Relaxed structures: Fm-3m TbTe(100) on P63/mmc CrSb(10-11)

3 cells of TbTe(100) on 2 of CrSb(10-11), with [011] along [1-210]; the film is strained by +0.9% and −4.2% in the plane and +0.5% along its normal. The learned potential PET-MAD placed the film on the substrate, for up to three pairs of terminations. DFT then relaxed up to 6 Å on each side of the interface, with the rest of the substrate held and the rest of the film rigid, and the same atoms of each slab alone.

The interface (16 Cr, 16 Sb, 12 Tb and 12 Te atoms), relaxed in r2SCAN+rVV10:
56
Lattice="4.1609 0 0 0 13.1523 0 0 0 35.84" pbc="T T F"
Sb 2.08 1.145 6.633
Sb 0 7.721 6.633
Cr 0 2.953 6.884
Cr 2.08 9.529 6.884
Sb 2.08 4.762 7.135
Sb 0 11.338 7.135
Cr 0 0.652 8.391
Cr 2.08 7.229 8.391
Sb 0 3.119 9.647
Sb 2.08 9.695 9.647
Cr 2.08 4.928 9.898
Cr 0 11.504 9.898
Sb 2.08 0.16 10.149
Sb 0 6.736 10.149
Cr 2.08 2.627 11.405
Cr 0 9.203 11.405
Sb 2.08 5.061 12.673
Sb 0 11.647 12.687
Cr 0 6.869 12.883
Cr 2.08 0.327 12.981
Sb 0 2.137 13.15
Sb 2.08 8.691 13.098
Cr 0 4.566 14.454
Cr 2.08 11.128 14.462
Sb 0 7.027 15.59
Sb 2.08 0.45 15.807
Cr 2.08 8.774 15.836
Cr 0 2.27 15.999
Sb 2.08 4.108 16.287
Sb 0 10.48 16.278
Cr 2.08 6.653 17.327
Cr 0 12.986 17.454
Tb 2.08 9.349 18.851
Te 4.16 2.373 18.996
Te 0 6.918 19.282
Tb 2.08 4.49 19.663
Te 4.16 11.432 19.683
Tb 2.08 0.442 19.955
Tb 0 2.637 22.178
Tb 0 6.914 22.381
Te 2.08 9.184 22.472
Tb 0.001 11.487 22.641
Te 2.081 4.774 22.828
Te 2.081 0.529 22.983
Te 0.001 2.616 25.58
Te 0.001 7 25.58
Te 0.001 11.384 25.58
Tb 2.08 0.42 26.19
Tb 2.08 4.805 26.19
Tb 2.08 9.189 26.19
Tb 4.159 2.616 28.563
Tb 4.159 7 28.563
Tb 4.159 11.384 28.563
Te 2.079 0.424 29.304
Te 2.079 4.808 29.304
Te 2.079 9.192 29.304

The strained slab of Fm-3m TbTe(100) alone (12 Tb and 12 Te atoms), relaxed in r2SCAN+rVV10:
24
Lattice="4.1609 0 0 0 13.1523 0 0 0 24" pbc="T T F"
Te 4.159 2.571 6.917
Te 4.159 6.956 6.916
Te 4.159 11.339 6.916
Tb 2.079 0.379 7.682
Tb 2.079 4.764 7.682
Tb 2.079 9.148 7.681
Tb 4.159 2.572 10.044
Tb 4.159 6.956 10.043
Tb 4.159 11.341 10.044
Te 2.079 0.38 10.71
Te 2.079 4.764 10.71
Te 2.079 9.148 10.71
Te 4.157 2.577 13.343
Te 4.157 6.961 13.343
Te 4.157 11.345 13.343
Tb 2.076 0.381 13.954
Tb 2.076 4.766 13.954
Tb 2.076 9.15 13.954
Tb 4.155 2.577 16.326
Tb 4.155 6.961 16.326
Tb 4.155 11.346 16.326
Te 2.075 0.385 17.067
Te 2.075 4.769 17.067
Te 2.075 9.153 17.067

The interface (16 Cr, 16 Sb, 12 Tb and 12 Te atoms), relaxed in r2SCAN+rVV10:
56
Lattice="4.1609 0 0 0 13.1523 0 0 0 38.4" pbc="T T F"
Cr 0 5.254 7.274
Cr 2.08 11.83 7.274
Sb 2.08 1.145 8.53
Sb 0 7.721 8.53
Cr 0 2.953 8.782
Cr 2.08 9.529 8.782
Sb 2.08 4.762 9.033
Sb 0 11.338 9.033
Cr 0 0.652 10.289
Cr 2.08 7.229 10.289
Sb 0 3.119 11.545
Sb 2.08 9.695 11.545
Cr 2.08 4.928 11.796
Cr 0 11.504 11.796
Sb 2.08 0.16 12.047
Sb 0 6.736 12.047
Cr 2.081 2.618 13.29
Cr 0 9.203 13.286
Sb 2.081 5.077 14.546
Sb 0 11.655 14.563
Cr 2.081 0.317 14.886
Cr 0 6.888 14.866
Sb 0 2.116 14.988
Sb 2.081 8.72 14.968
Cr 0 4.527 16.285
Cr 2.081 11.146 16.319
Sb 2.081 0.374 17.736
Cr 0 2.195 17.745
Sb 0.001 6.923 17.706
Cr 2.081 8.706 17.69
Sb 2.081 4.053 18.002
Sb 0.001 10.498 17.983
Tb 2.081 6.464 20.066
Tb 2.081 10.93 20.189
Tb 2.081 2.078 20.332
Te 0.001 4.322 21.282
Te 0.001 8.66 21.276
Te 0.001 13.058 21.299
Tb 0.003 4.305 24.307
Tb 0.003 8.677 24.301
Tb 0.003 13.065 24.331
Te 2.083 2.11 24.491
Te 2.083 10.87 24.519
Te 2.083 6.491 24.575
Te 0.003 4.298 27.366
Te 0.003 8.682 27.366
Te 0.003 13.066 27.366
Tb 2.082 2.102 27.976
Tb 2.082 6.486 27.976
Tb 2.082 10.87 27.976
Tb 0.001 4.298 30.349
Tb 0.001 8.682 30.349
Tb 0.001 13.066 30.349
Te 2.082 2.106 31.089
Te 2.082 6.49 31.089
Te 2.082 10.874 31.089

The slab of P63/mmc CrSb(10-11) alone (16 Cr and 16 Sb atoms), relaxed in r2SCAN+rVV10:
32
Lattice="4.1609 0 0 0 13.1523 0 0 0 24" pbc="T T F"
Cr 0 5.254 6.599
Cr 2.08 11.83 6.599
Sb 2.08 1.145 7.855
Sb 0 7.721 7.855
Cr 0 2.953 8.107
Cr 2.08 9.529 8.107
Sb 2.08 4.762 8.358
Sb 0 11.338 8.358
Cr 0 0.652 9.614
Cr 2.08 7.229 9.614
Sb 0 3.119 10.87
Sb 2.08 9.695 10.87
Cr 2.08 4.928 11.121
Cr 0 11.504 11.121
Sb 2.08 0.16 11.372
Sb 0 6.736 11.372
Cr 2.08 2.62 12.628
Cr 0 9.196 12.628
Sb 2.08 5.089 13.895
Sb 0 11.665 13.895
Cr 2.08 0.313 14.153
Cr 0 6.889 14.153
Sb 0 2.116 14.357
Sb 2.08 8.692 14.357
Cr 0 4.554 15.645
Cr 2.081 11.13 15.645
Sb 2.081 0.444 16.93
Sb 0 7.02 16.93
Cr 0 2.216 17.103
Cr 2.081 8.792 17.103
Sb 2.081 4.069 17.331
Sb 0 10.646 17.331
